Relaxed crystal structures

ZnAl4 (R-3m), relaxed in r2SCAN:
{"group": "R-3m", "cell": {"a": 2.816, "c": 34.231}, "sites": [["Zn", "3a", 0, 0, 0], ["Al", "6c", 0, 0, 0.2006], ["Al", "6c", 0, 0, 0.3985]]}

AgAl4 (R-3m), relaxed in r2SCAN:
{"group": "R-3m", "cell": {"a": 2.859, "c": 34.277}, "sites": [["Ag", "3a", 0, 0, 0], ["Al", "6c", 0, 0, 0.1999], ["Al", "6c", 0, 0, 0.4]]}

MoAl4 (Cmmm), relaxed in r2SCAN:
{"group": "Cmmm", "cell": {"a": 4.153, "b": 9.384, "c": 4.49}, "sites": [["Mo", "2a", 0, 0, 0], ["Al", "4i", 0, 0.3328, 0], ["Al", "4j", 0, 0.1404, 0.5]]}

WAl4 (Cmmm), relaxed in r2SCAN:
{"group": "Cmmm", "cell": {"a": 4.204, "b": 9.196, "c": 4.588}, "sites": [["W", "2a", 0, 0, 0], ["Al", "4i", 0, 0.3312, 0], ["Al", "4j", 0, 0.1396, 0.5]]}

WAl4 (Cmmm), relaxed in PBEsol:
{"group": "Cmmm", "cell": {"a": 4.217, "b": 9.146, "c": 4.57}, "sites": [["W", "2a", 0, 0, 0], ["Al", "4i", 0, 0.3336, 0], ["Al", "4j", 0, 0.1402, 0.5]]}
